Relaxed structures from a DFT study of these cases:
- tetrakis(dimethylamido)hafnium adsorbed on a full inhibitor layer of pyrrole (bound by pyrrole → C4H4N* + ½ H2; 4.7 per nm²) on bare W(110)
- the reaction [C4H3N]H* + Hf(NMe2)4 → [C4H3N]Hf(NMe2)3* + HNMe2 (Hf(NMe2)4 = tetrakis(dimethylamido)hafnium) at a full inhibitor layer of pyrrole (bound by pyrrole → C4H4N* + ½ H2; 4.7 per nm²) on bare W(110)
- the reaction Hf(NMe2)4 → C8H23HfN4* + H* (by C-H scission; Hf(NMe2)4 = tetrakis(dimethylamido)hafnium) at a full inhibitor layer of pyrrole (bound by pyrrole → C4H4N* + ½ H2; 4.7 per nm²) on bare W(110)
- the reaction Hf(NMe2)4 → Hf(NMe2)3* + NMe2* (Hf(NMe2)4 = tetrakis(dimethylamido)hafnium) at a full inhibitor layer of pyrrole (bound by pyrrole → C4H4N* + ½ H2; 4.7 per nm²) on bare W(110)
- tetrakis(dimethylamido)hafnium adsorbed on a full inhibitor layer of pyrrole (bound by pyrrole → C4H4N* + ½ H2; 4.7 per nm²), less one molecule per cell, on bare W(110)
- the reaction [C4H3N]H* + Hf(NMe2)4 → [C4H3N]Hf(NMe2)3* + HNMe2 (Hf(NMe2)4 = tetrakis(dimethylamido)hafnium) at a full inhibitor layer of pyrrole (bound by pyrrole → C4H4N* + ½ H2; 4.7 per nm²), less one molecule per cell, on bare W(110)
- the reaction Hf(NMe2)4 → C8H23HfN4* + H* (by C-H scission; Hf(NMe2)4 = tetrakis(dimethylamido)hafnium) at a full inhibitor layer of pyrrole (bound by pyrrole → C4H4N* + ½ H2; 4.7 per nm²), less one molecule per cell, on bare W(110)
- the reaction Hf(NMe2)4 → Hf(NMe2)3* + NMe2* (Hf(NMe2)4 = tetrakis(dimethylamido)hafnium) at a full inhibitor layer of pyrrole (bound by pyrrole → C4H4N* + ½ H2; 4.7 per nm²), less one molecule per cell, on bare W(110)

They can include metastable forms and reference structures, such as a clean host or a free molecule. Learned potentials proposed many of the starting structures, and made any amorphous part.

A slab (C32H48HfN10W84), relaxed in r2SCAN+rVV10 with the first 42 atoms held:
175
Lattice="12.9382 0 0 -5.9863 11.47 0 0 0 30" pbc="T T F"
W 3.862 0.273 6
W 11.586 0.819 6
W 6.373 1.365 6
W 1.159 1.912 6
W 8.883 2.458 6
W 3.669 3.004 6
W -1.545 3.55 6
W 6.179 4.096 6
W 0.965 4.643 6
W 8.69 5.189 6
W 3.476 5.735 6
W -1.738 6.281 6
W 5.986 6.827 6
W 0.772 7.374 6
W 8.497 7.92 6
W 3.283 8.466 6
W -1.931 9.012 6
W 5.793 9.558 6
W 0.579 10.104 6
W -4.635 10.651 6
W 3.09 11.197 6
W 0 0 8.235
W 7.724 0.546 8.235
W 2.51 1.092 8.235
W 10.235 1.639 8.235
W 5.021 2.185 8.235
W -0.193 2.731 8.235
W 7.531 3.277 8.235
W 2.317 3.823 8.235
W 10.042 4.37 8.235
W 4.828 4.916 8.235
W -0.386 5.462 8.235
W 7.338 6.008 8.235
W 2.124 6.554 8.235
W -3.09 7.101 8.235
W 4.635 7.647 8.235
W -0.579 8.193 8.235
W 7.145 8.739 8.235
W 1.931 9.285 8.235
W -3.283 9.832 8.235
W 4.441 10.378 8.235
W -0.772 10.924 8.235
W 3.859 0.281 10.45
W 8.871 2.453 10.439
W -1.724 6.292 10.445
W 11.579 0.82 10.47
W 6.377 1.371 10.468
W 1.138 1.899 10.483
W 3.653 3.01 10.465
W -1.549 3.535 10.49
W 6.171 4.087 10.487
W 0.941 4.628 10.451
W 8.689 5.169 10.484
W 3.48 5.737 10.485
W 5.998 6.815 10.485
W 0.785 7.378 10.457
W 8.493 7.92 10.461
W 3.304 8.462 10.471
W -1.927 9.004 10.469
W 5.792 9.53 10.479
W 0.574 10.102 10.451
W -4.634 10.641 10.455
W 3.09 11.179 10.478
W 7.739 0.585 12.616
W 2.273 3.801 12.647
W 10.022 4.338 12.559
W -0.391 5.5 12.626
W 2.082 6.531 12.566
W -3.255 9.879 12.627
W -0.786 10.893 12.637
W 2.473 1.074 12.686
W 10.211 1.606 12.667
W 4.972 2.157 12.692
W 4.892 4.913 12.727
W 7.356 5.983 12.73
W -3.071 7.1 12.665
W -0.542 8.173 12.724
W 7.149 8.677 12.666
W 1.922 9.283 12.714
W 4.439 10.341 12.722
W 6.913 11.449 12.666
W -0.209 2.841 12.835
W 7.547 3.258 12.827
W 4.626 7.63 12.814
H 3.727 6.148 13.616
C 12.169 1.457 14.313
C 4.279 3.671 14.333
C -3.717 8.71 14.331
C 1.164 10.888 14.297
C -0.757 4.245 14.522
N 10.741 1.333 14.705
C 2.37 2.334 14.716
N 2.816 3.706 14.666
C 7.484 7.167 14.708
N 7.783 8.585 14.674
C -0.583 9.364 14.721
N -0.284 10.783 14.661
C 4.489 11.382 14.748
C -0.107 0.243 14.781
C 3.564 1.503 14.796
C 4.748 2.365 14.815
C 8.769 6.466 14.772
C -3.107 7.459 14.793
C 0.703 8.655 14.803
C 1.773 9.656 14.806
C 5.782 10.717 14.78
H 10.16 3.582 14.928
C 7.657 3.191 15.008
H 1.02 5.394 15.15
H 8.156 1.16 15.224
N -1.971 4.125 15.237
H 3.207 7.586 15.192
C 4.274 7.849 15.19
H 3.515 0.534 15.278
H 1.483 2.156 15.313
H 8.838 5.506 15.251
H 6.637 6.909 15.333
H 0.786 7.718 15.339
H 4.31 8.923 15.344
H -1.435 9.113 15.342
H 5.871 9.767 15.267
H 0.79 0.174 15.381
C 0.006 5.096 15.358
H -2.2 7.327 15.364
H 3.688 11.09 15.42
H -0.58 11.369 15.436
H 10.464 1.845 15.539
H 5.584 2.224 15.485
H 2.56 4.289 15.456
H 7.486 9.125 15.488
H 2.587 9.601 15.515
N 8.045 2.047 15.714
H 6.763 5.015 15.859
H 4.618 5.168 15.916
C 7.179 4.037 16.025
C -1.945 4.807 16.414
N 4.866 7.234 16.359
C -0.731 5.441 16.517
C 4.338 5.917 16.665
H 3.233 5.953 16.727
C 7.761 2.134 17.047
H 10.143 4.781 17.08
H -4.435 10.747 17.183
H 12.241 0.312 17.273
C 7.236 3.39 17.277
H -0.4 6.052 17.343
H 8.36 6.843 17.447
H 4.709 5.556 17.635
H 7.956 1.309 17.717
H -4.221 9.094 17.769
N 6.723 9.783 17.816
C -4.787 10.015 17.927
H 4.906 10.847 17.936
H 2.55 7.817 17.969
C 5.983 11.022 18.017
Hf 5.739 7.994 18.052
H 6.918 3.785 18.23
H 8.53 5.405 18.443
C 8.298 6.478 18.481
H -4.513 10.413 18.916
N 6.986 6.717 19.047
C 2.72 8.246 18.959
H 2.217 9.225 18.989
H 6.181 11.45 19.012
H 9.097 6.974 19.057
N 4.135 8.372 19.218
H 2.224 7.605 19.702
H 6.99 5.031 20.326
C 6.847 6.122 20.356
C 4.417 8.995 20.496
H 5.499 9.112 20.641
H 3.967 9.996 20.571
H 5.851 6.315 20.762
H 7.586 6.52 21.068
H 4.039 8.397 21.337

A slab (C32H48HfN10W84), relaxed in r2SCAN+rVV10 with the first 42 atoms held:
175
Lattice="12.9382 0 0 -5.9863 11.47 0 0 0 30" pbc="T T F"
W 3.862 0.273 6
W 11.586 0.819 6
W 6.373 1.365 6
W 1.159 1.912 6
W 8.883 2.458 6
W 3.669 3.004 6
W -1.545 3.55 6
W 6.179 4.096 6
W 0.965 4.643 6
W 8.69 5.189 6
W 3.476 5.735 6
W -1.738 6.281 6
W 5.986 6.827 6
W 0.772 7.374 6
W 8.497 7.92 6
W 3.283 8.466 6
W -1.931 9.012 6
W 5.793 9.558 6
W 0.579 10.104 6
W -4.635 10.651 6
W 3.09 11.197 6
W 0 0 8.235
W 7.724 0.546 8.235
W 2.51 1.092 8.235
W 10.235 1.639 8.235
W 5.021 2.185 8.235
W -0.193 2.731 8.235
W 7.531 3.277 8.235
W 2.317 3.823 8.235
W 10.042 4.37 8.235
W 4.828 4.916 8.235
W -0.386 5.462 8.235
W 7.338 6.008 8.235
W 2.124 6.554 8.235
W -3.09 7.101 8.235
W 4.635 7.647 8.235
W -0.579 8.193 8.235
W 7.145 8.739 8.235
W 1.931 9.285 8.235
W -3.283 9.832 8.235
W 4.441 10.378 8.235
W -0.772 10.924 8.235
W 3.863 0.277 10.443
W 8.867 2.449 10.431
W 0.959 4.645 10.429
W -1.725 6.292 10.449
W 11.573 0.814 10.458
W 6.382 1.371 10.473
W 1.143 1.906 10.481
W 3.662 3.009 10.458
W -1.541 3.547 10.479
W 6.166 4.091 10.494
W 8.69 5.168 10.471
W 3.49 5.745 10.493
W 5.997 6.818 10.474
W 0.774 7.366 10.479
W 8.492 7.92 10.465
W 3.295 8.474 10.485
W -1.932 8.999 10.469
W 5.789 9.526 10.481
W 0.58 10.096 10.472
W -4.631 10.639 10.457
W 3.086 11.184 10.48
W 10.005 4.347 12.535
W 7.748 0.583 12.629
W 2.284 3.806 12.636
W 2.102 6.513 12.566
W -3.261 9.865 12.631
W -0.799 10.896 12.621
W 2.502 1.073 12.687
W 10.212 1.62 12.655
W 4.981 2.181 12.7
W -0.189 2.774 12.673
W 4.852 4.931 12.706
W 7.347 5.974 12.715
W -3.07 7.085 12.664
W -0.555 8.166 12.726
W 7.14 8.672 12.66
W 1.905 9.277 12.731
W 4.469 10.363 12.693
W 6.943 11.443 12.684
W 7.527 3.267 12.818
W -0.408 5.432 12.759
W 4.601 7.63 12.87
C -0.723 1.53 14.306
C -3.702 8.668 14.328
C 1.189 10.869 14.314
C 4.21 3.71 14.362
H 2.417 6.264 14.628
N -0.261 10.828 14.64
C 10.459 0.012 14.689
N 10.776 1.429 14.671
C 2.356 2.286 14.723
N 2.746 3.662 14.663
C 7.566 7.056 14.727
N 7.798 8.496 14.675
C -0.651 9.423 14.692
C -0.106 0.285 14.789
C 3.566 1.502 14.812
C 4.721 2.401 14.822
C 8.877 6.425 14.84
C -3.053 7.45 14.821
C 0.578 8.63 14.799
H 2.751 9.298 14.831
C 5.755 10.778 14.75
H 10.352 3.951 14.948
C -0.661 4.869 14.877
N 4.237 7.386 14.912
C 7.609 3.297 14.984
C 1.704 9.622 15.007
H 8.457 1.411 15.223
H 5.809 9.833 15.249
H 3.545 0.527 15.275
H 1.45 2.087 15.278
H 8.98 5.472 15.329
H -2.1 7.334 15.318
H 0.55 7.675 15.309
H -1.549 9.216 15.257
H 3.638 11.202 15.329
H 2.365 4.256 15.392
C 3.085 6.685 15.405
H 6.768 6.743 15.377
H -0.552 11.44 15.4
H 0.746 0.197 15.456
H 10.506 1.969 15.487
H 5.57 2.279 15.481
N -1.783 4.291 15.464
H 7.533 9.034 15.498
N 8.229 2.273 15.7
H 6.446 4.963 15.814
C 7.067 4.105 16
C 0.218 4.992 15.975
H 1.161 5.507 15.954
H 3.402 5.812 16.003
H 5.838 8.319 15.955
H 2.46 7.313 16.057
C 4.891 7.832 16.126
H 4.247 8.542 16.678
C -1.621 4.012 16.792
H 5.074 6.988 16.812
H -1.898 10.23 16.879
C 8.067 2.398 17.048
C -0.363 4.447 17.143
H 4.604 11.009 17.118
C 7.357 3.563 17.268
Hf 1.359 9.977 17.288
H 10.517 3.574 17.371
H 3.804 0.398 17.479
H -1.103 8.378 17.601
H 8.479 1.666 17.728
C -1.669 10.92 17.692
H -0.57 6.721 17.837
N -0.24 11.137 17.853
H 0.067 4.403 18.133
N 0.941 8.18 18.086
H 7.086 3.968 18.233
C -0.443 7.745 18.198
C 4.347 10.952 18.174
H 1.815 6.28 18.358
N 2.973 10.541 18.368
H 10.521 0.469 18.621
H 5.486 1.646 18.551
H -2.117 10.51 18.609
H 2.871 7.653 18.726
H 5.042 10.245 18.651
C 1.842 7.291 18.788
C 5.92 0.692 18.878
H 6.971 0.875 19.092
H -0.793 7.792 19.24
H 5.425 0.396 19.815
C 2.672 10.438 19.792
H 1.573 7.201 19.851
H 1.643 10.101 19.96
H 3.337 9.716 20.285
H 2.789 11.407 20.298

A slab (C32H48HfN10W84), relaxed in r2SCAN+rVV10 with the first 42 atoms held:
175
Lattice="12.9382 0 0 -5.9863 11.47 0 0 0 30" pbc="T T F"
W 3.862 0.273 6
W 11.586 0.819 6
W 6.373 1.365 6
W 1.159 1.912 6
W 8.883 2.458 6
W 3.669 3.004 6
W -1.545 3.55 6
W 6.179 4.096 6
W 0.965 4.643 6
W 8.69 5.189 6
W 3.476 5.735 6
W -1.738 6.281 6
W 5.986 6.827 6
W 0.772 7.374 6
W 8.497 7.92 6
W 3.283 8.466 6
W -1.931 9.012 6
W 5.793 9.558 6
W 0.579 10.104 6
W -4.635 10.651 6
W 3.09 11.197 6
W 0 0 8.235
W 7.724 0.546 8.235
W 2.51 1.092 8.235
W 10.235 1.639 8.235
W 5.021 2.185 8.235
W -0.193 2.731 8.235
W 7.531 3.277 8.235
W 2.317 3.823 8.235
W 10.042 4.37 8.235
W 4.828 4.916 8.235
W -0.386 5.462 8.235
W 7.338 6.008 8.235
W 2.124 6.554 8.235
W -3.09 7.101 8.235
W 4.635 7.647 8.235
W -0.579 8.193 8.235
W 7.145 8.739 8.235
W 1.931 9.285 8.235
W -3.283 9.832 8.235
W 4.441 10.378 8.235
W -0.772 10.924 8.235
W 3.863 0.283 10.442
W 8.872 2.452 10.443
W 11.582 0.819 10.471
W 6.381 1.375 10.475
W 1.142 1.898 10.48
W 3.655 3.011 10.462
W -1.546 3.531 10.492
W 6.17 4.09 10.496
W 0.942 4.628 10.452
W 8.696 5.164 10.481
W 3.489 5.742 10.489
W -1.72 6.29 10.45
W 5.998 6.815 10.474
W 0.783 7.383 10.462
W 8.494 7.918 10.458
W 3.297 8.471 10.478
W -1.931 9.004 10.465
W 5.791 9.519 10.476
W 0.58 10.101 10.468
W -4.633 10.639 10.453
W 3.084 11.181 10.473
W 7.749 0.569 12.631
W 2.275 3.813 12.648
W 10.034 4.331 12.577
W -0.389 5.506 12.622
W 2.119 6.53 12.552
W -3.267 9.883 12.62
W -0.8 10.905 12.609
W 2.474 1.079 12.677
W 10.207 1.593 12.658
W 4.977 2.182 12.704
W 4.86 4.927 12.707
W 7.356 5.966 12.704
W -3.07 7.099 12.66
W -0.565 8.177 12.737
W 7.137 8.665 12.65
W 1.899 9.279 12.722
W 4.449 10.331 12.68
W 6.914 11.431 12.677
W -0.205 2.805 12.835
W 7.548 3.253 12.832
W 4.596 7.623 12.873
C 12.169 1.408 14.32
C -3.742 8.694 14.308
C 1.196 10.847 14.319
C 4.217 3.705 14.356
C -0.874 4.167 14.466
H 2.521 6.112 14.562
N -0.26 10.84 14.63
N 10.73 1.311 14.691
C 2.36 2.266 14.711
N 2.745 3.654 14.677
C 7.505 7.112 14.692
N 7.762 8.541 14.663
C -0.691 9.449 14.705
C 4.442 11.365 14.707
C 12.793 0.179 14.804
C 3.588 1.492 14.792
C 4.731 2.402 14.824
C 8.8 6.446 14.762
C -3.1 7.461 14.783
C 0.529 8.63 14.843
C 5.717 10.678 14.78
H 10.047 3.481 14.886
N 4.235 7.332 14.93
H 2.724 9.256 14.933
C 7.611 3.23 15.008
C 1.684 9.598 15.001
H 0.894 5.306 15.106
N -2.097 4.053 15.175
H 8.871 5.488 15.239
H -1.614 9.277 15.237
H 5.764 9.712 15.234
H 3.577 0.517 15.261
H 8.279 1.265 15.303
H 1.479 2.046 15.304
C -0.131 5.048 15.286
H 6.699 6.792 15.325
H 0.488 7.64 15.291
H 3.593 11.086 15.319
H 0.741 0.089 15.423
C 3.06 6.641 15.373
H -2.195 7.358 15.363
H -0.557 11.455 15.386
H 10.473 1.811 15.539
H 5.572 2.287 15.492
H 2.445 4.205 15.474
H 7.49 9.083 15.48
N 8.117 2.16 15.753
H 6.579 5.002 15.788
H 2.352 7.297 15.9
C 7.116 4.095 16
H 3.329 5.84 16.085
H 5.791 8.271 16.059
C 4.86 7.736 16.177
C -2.08 4.756 16.345
C -0.876 5.404 16.438
H 5.068 6.861 16.818
H 4.185 8.388 16.754
H -2.893 10.639 16.882
H 10.008 4.727 17.01
C 7.927 2.32 17.097
H 3.984 10.569 17.111
H -0.549 6.053 17.234
H -2.214 9.046 17.218
Hf 0.737 9.542 17.193
C 7.318 3.545 17.284
H 4.379 1.189 17.642
C -2.237 10.083 17.569
N -0.906 10.662 17.645
H 8.22 1.551 17.795
H 2.586 7.435 18.097
C 3.635 10.713 18.13
C 5.024 0.521 18.231
H 7.045 3.979 18.234
N 2.22 10.447 18.248
H 6.013 0.975 18.262
H 9.87 0.275 18.426
H 1.569 6.021 18.406
N 0.539 7.879 18.361
H -2.723 10.084 18.556
C 1.716 7.082 18.657
H 4.22 10.049 18.786
H -1.421 8.155 19.086
H 4.617 0.489 19.253
H -0.8 6.51 19.273
C -0.524 7.575 19.299
C 1.806 10.614 19.638
H 1.971 7.136 19.726
H 0.747 10.375 19.774
H 7.937 0.182 19.972
H -0.214 7.796 20.332
H 2.385 9.963 20.309

A slab (C32H48HfN10W84), relaxed in r2SCAN+rVV10 with the first 42 atoms held:
175
Lattice="12.9382 0 0 -5.9863 11.47 0 0 0 30" pbc="T T F"
W 3.862 0.273 6
W 11.586 0.819 6
W 6.373 1.365 6
W 1.159 1.912 6
W 8.883 2.458 6
W 3.669 3.004 6
W -1.545 3.55 6
W 6.179 4.096 6
W 0.965 4.643 6
W 8.69 5.189 6
W 3.476 5.735 6
W -1.738 6.281 6
W 5.986 6.827 6
W 0.772 7.374 6
W 8.497 7.92 6
W 3.283 8.466 6
W -1.931 9.012 6
W 5.793 9.558 6
W 0.579 10.104 6
W -4.635 10.651 6
W 3.09 11.197 6
W 0 0 8.235
W 7.724 0.546 8.235
W 2.51 1.092 8.235
W 10.235 1.639 8.235
W 5.021 2.185 8.235
W -0.193 2.731 8.235
W 7.531 3.277 8.235
W 2.317 3.823 8.235
W 10.042 4.37 8.235
W 4.828 4.916 8.235
W -0.386 5.462 8.235
W 7.338 6.008 8.235
W 2.124 6.554 8.235
W -3.09 7.101 8.235
W 4.635 7.647 8.235
W -0.579 8.193 8.235
W 7.145 8.739 8.235
W 1.931 9.285 8.235
W -3.283 9.832 8.235
W 4.441 10.378 8.235
W -0.772 10.924 8.235
W 3.87 0.285 10.445
W 8.874 2.459 10.449
W 5.801 9.553 10.449
W -4.632 10.642 10.448
W 11.584 0.827 10.477
W 6.382 1.374 10.471
W 1.144 1.907 10.485
W 3.653 3.011 10.479
W -1.546 3.541 10.504
W 6.164 4.09 10.503
W 0.943 4.613 10.472
W 8.683 5.173 10.498
W 3.456 5.707 10.478
W -1.729 6.283 10.455
W 5.988 6.816 10.472
W 0.78 7.368 10.46
W 8.491 7.92 10.457
W 3.304 8.463 10.456
W -1.925 9 10.466
W 0.577 10.101 10.454
W 3.089 11.182 10.474
W 7.743 0.568 12.627
W 10.047 4.338 12.607
W -0.373 5.519 12.637
W 2.128 6.522 12.566
W 4.614 7.621 12.584
W 7.132 8.702 12.647
W -3.251 9.889 12.604
W -0.773 10.894 12.637
W 2.484 1.081 12.651
W 10.202 1.58 12.655
W 4.997 2.166 12.706
W 4.834 4.934 12.744
W 7.329 6.002 12.743
W -3.094 7.109 12.681
W -0.556 8.176 12.723
W 1.938 9.258 12.719
W 4.43 10.331 12.717
W 6.906 11.435 12.667
W 7.541 3.26 12.834
W 2.29 3.82 12.77
W -0.204 2.788 12.859
C 12.179 1.364 14.343
C -3.77 8.755 14.298
C 1.218 10.848 14.322
C 4.187 3.73 14.4
C -0.961 4.134 14.415
N 10.741 1.301 14.707
C 3.61 1.48 14.672
C 2.375 2.289 14.684
C 8.644 6.53 14.737
C 7.379 7.28 14.709
N 7.733 8.681 14.65
C -0.567 9.344 14.717
N -0.236 10.757 14.66
C 12.77 0.12 14.829
C 4.746 2.399 14.788
N 2.738 3.686 14.837
C -3.192 7.498 14.772
C 0.708 8.611 14.78
C 1.803 9.589 14.817
C 4.432 11.365 14.798
H 9.947 3.461 14.891
C 5.668 10.654 14.907
C 7.63 3.184 15.018
H 3.606 0.508 15.149
N 10.71 4.114 15.077
H 0.83 5.194 15.087
H 8.203 1.178 15.226
H 1.496 1.971 15.236
C -0.238 5.11 15.157
H 8.681 5.58 15.234
H 0.76 7.654 15.279
H 0.768 0.009 15.363
H 6.577 7.052 15.398
H -2.335 7.384 15.416
H 3.983 7.704 15.396
H -1.414 9.107 15.352
H 7.457 9.266 15.431
H 5.682 9.676 15.365
H 3.568 11.116 15.399
H -0.532 11.339 15.441
H 10.491 1.84 15.534
H 5.553 2.273 15.496
H 4.876 6.18 15.531
H 2.642 9.493 15.494
H 2.468 6.038 15.577
N 8.124 2.073 15.704
H 6.791 5.01 15.913
C 7.262 4.054 16.062
C 4.219 6.864 16.068
C -2.232 4.942 16.173
C -1.037 5.589 16.233
N 2.997 6.137 16.447
H 0.12 2.507 16.58
H 9.848 4.974 16.826
H -0.75 6.289 17.003
H 4.703 7.25 16.963
H -3.119 11.287 17.025
C 8.072 2.22 17.061
Hf 2.929 3.755 17.142
H 2.094 7.966 17.088
H 5.136 0.625 17.266
H 1.502 0.892 17.349
C 7.556 3.472 17.317
C 2.218 6.929 17.413
N 3.396 1.786 17.603
C 0.004 2.886 17.599
H -0.964 3.397 17.635
H 1.241 6.472 17.552
C 2.514 0.647 17.667
H 8.38 1.427 17.727
H 5.631 5.676 17.847
C 4.727 1.375 17.972
H 5.42 2.215 17.98
N 1.075 3.796 17.97
H -0.049 2.029 18.288
H 7.407 3.904 18.293
H 2.742 6.916 18.368
H 2.453 0.239 18.69
N 4.117 4.463 18.662
C 5.165 5.445 18.803
H 4.742 0.894 18.964
C 0.757 4.418 19.241
H -0.171 5.005 19.163
H 4.813 6.387 19.257
H 5.96 5.07 19.463
H 1.555 5.083 19.569
H 3.12 3.046 19.876
C 3.902 3.804 19.945
H 0.595 3.668 20.03
H 4.82 3.309 20.294
H 3.605 4.526 20.72

A slab (C30H41HfN9W84), relaxed in r2SCAN+rVV10 with the first 42 atoms held:
165
Lattice="12.9382 0 0 -5.9863 11.47 0 0 0 30" pbc="T T F"
W 3.862 0.273 6
W 11.586 0.819 6
W 6.373 1.365 6
W 1.159 1.912 6
W 8.883 2.458 6
W 3.669 3.004 6
W -1.545 3.55 6
W 6.179 4.096 6
W 0.965 4.643 6
W 8.69 5.189 6
W 3.476 5.735 6
W -1.738 6.281 6
W 5.986 6.827 6
W 0.772 7.374 6
W 8.497 7.92 6
W 3.283 8.466 6
W -1.931 9.012 6
W 5.793 9.558 6
W 0.579 10.104 6
W -4.635 10.651 6
W 3.09 11.197 6
W 0 0 8.235
W 7.724 0.546 8.235
W 2.51 1.092 8.235
W 10.235 1.639 8.235
W 5.021 2.185 8.235
W -0.193 2.731 8.235
W 7.531 3.277 8.235
W 2.317 3.823 8.235
W 10.042 4.37 8.235
W 4.828 4.916 8.235
W -0.386 5.462 8.235
W 7.338 6.008 8.235
W 2.124 6.554 8.235
W -3.09 7.101 8.235
W 4.635 7.647 8.235
W -0.579 8.193 8.235
W 7.145 8.739 8.235
W 1.931 9.285 8.235
W -3.283 9.832 8.235
W 4.441 10.378 8.235
W -0.772 10.924 8.235
W 8.872 2.456 10.448
W 3.867 0.286 10.454
W 11.584 0.826 10.477
W 6.378 1.373 10.477
W 1.142 1.903 10.484
W 3.654 3.007 10.473
W -1.548 3.54 10.502
W 6.165 4.088 10.499
W 0.941 4.616 10.462
W 8.686 5.171 10.494
W 3.459 5.712 10.474
W -1.727 6.285 10.455
W 5.99 6.82 10.468
W 0.783 7.369 10.462
W 8.493 7.921 10.457
W 3.304 8.465 10.456
W -1.925 9.001 10.471
W 5.802 9.555 10.451
W 0.575 10.101 10.457
W -4.63 10.642 10.454
W 3.087 11.183 10.475
W 7.739 0.565 12.632
W 10.043 4.337 12.601
W -0.374 5.516 12.631
W 2.126 6.528 12.567
W 4.616 7.626 12.586
W 7.134 8.697 12.649
W -3.253 9.883 12.621
W -0.778 10.896 12.647
W 2.48 1.083 12.671
W 10.201 1.583 12.657
W 4.989 2.171 12.726
W 2.285 3.824 12.721
W 4.853 4.944 12.708
W 7.337 5.994 12.729
W -3.092 7.107 12.68
W -0.558 8.176 12.731
W 1.933 9.26 12.714
W 4.432 10.332 12.719
W 6.91 11.435 12.677
W -0.202 2.787 12.849
W 7.543 3.255 12.832
C 12.167 1.382 14.337
C 4.201 3.722 14.344
C -3.782 8.729 14.309
C 1.211 10.841 14.324
C -0.928 4.144 14.414
N 10.732 1.309 14.704
C 3.502 1.515 14.745
C 2.307 2.375 14.714
C 8.657 6.497 14.749
C 7.384 7.224 14.705
N 7.714 8.633 14.659
C -0.548 9.311 14.74
N -0.244 10.734 14.675
C 12.774 0.147 14.831
C 4.692 2.38 14.822
N 2.719 3.752 14.752
C -3.192 7.474 14.78
C 0.736 8.602 14.818
C 1.811 9.593 14.821
C 4.434 11.371 14.793
H 9.98 3.479 14.886
C 5.68 10.669 14.897
C 7.613 3.167 15.009
N 10.755 4.109 15.094
H 0.888 5.189 15.115
H 3.458 0.544 15.228
H 8.178 1.159 15.239
C -0.181 5.085 15.174
H 8.709 5.544 15.239
H 1.404 2.134 15.264
H 6.551 6.953 15.341
H 0.818 7.649 15.324
H 0.753 0.059 15.402
H -2.327 7.356 15.413
H 4.632 7.77 15.407
H -1.392 9.062 15.372
H 7.434 9.204 15.449
H 5.7 9.699 15.367
H 3.581 11.117 15.407
H 10.476 1.846 15.53
H 5.51 2.252 15.519
H 2.674 9.5 15.464
H -0.531 11.309 15.463
H 3.133 6.875 15.562
N 8.094 2.058 15.708
H 6.77 5.005 15.887
C 7.233 4.046 16.042
C 3.98 7.259 16.147
C -2.163 4.898 16.216
C -0.959 5.535 16.275
Hf 3.765 4.384 16.607
H 3.587 8.031 16.827
H 9.923 4.921 16.878
N 4.645 6.202 16.864
H 4.5 1.162 17.137
C 8.015 2.212 17.064
H -0.633 6.201 17.058
H 1.338 2.924 17.272
C 7.501 3.468 17.304
H 6.339 7.349 17.414
N 2.049 4.877 17.638
H 8.32 1.426 17.739
C 5.57 6.696 17.857
N 4.39 3.058 18.023
C 1.219 3.739 17.992
H 0.152 3.998 18.001
C 4.646 1.642 18.103
H 7.329 3.9 18.278
H 6.09 5.871 18.345
H 2.487 6.81 18.324
H 5.676 1.434 18.432
C 1.855 5.957 18.573
H 0.811 6.308 18.589
H 5.058 7.287 18.633
H 3.966 1.157 18.821
H 1.477 3.34 18.987
C 4.468 3.65 19.346
H 4.235 4.719 19.323
H 2.088 5.659 19.611
H 5.477 3.543 19.774
H 3.765 3.178 20.049
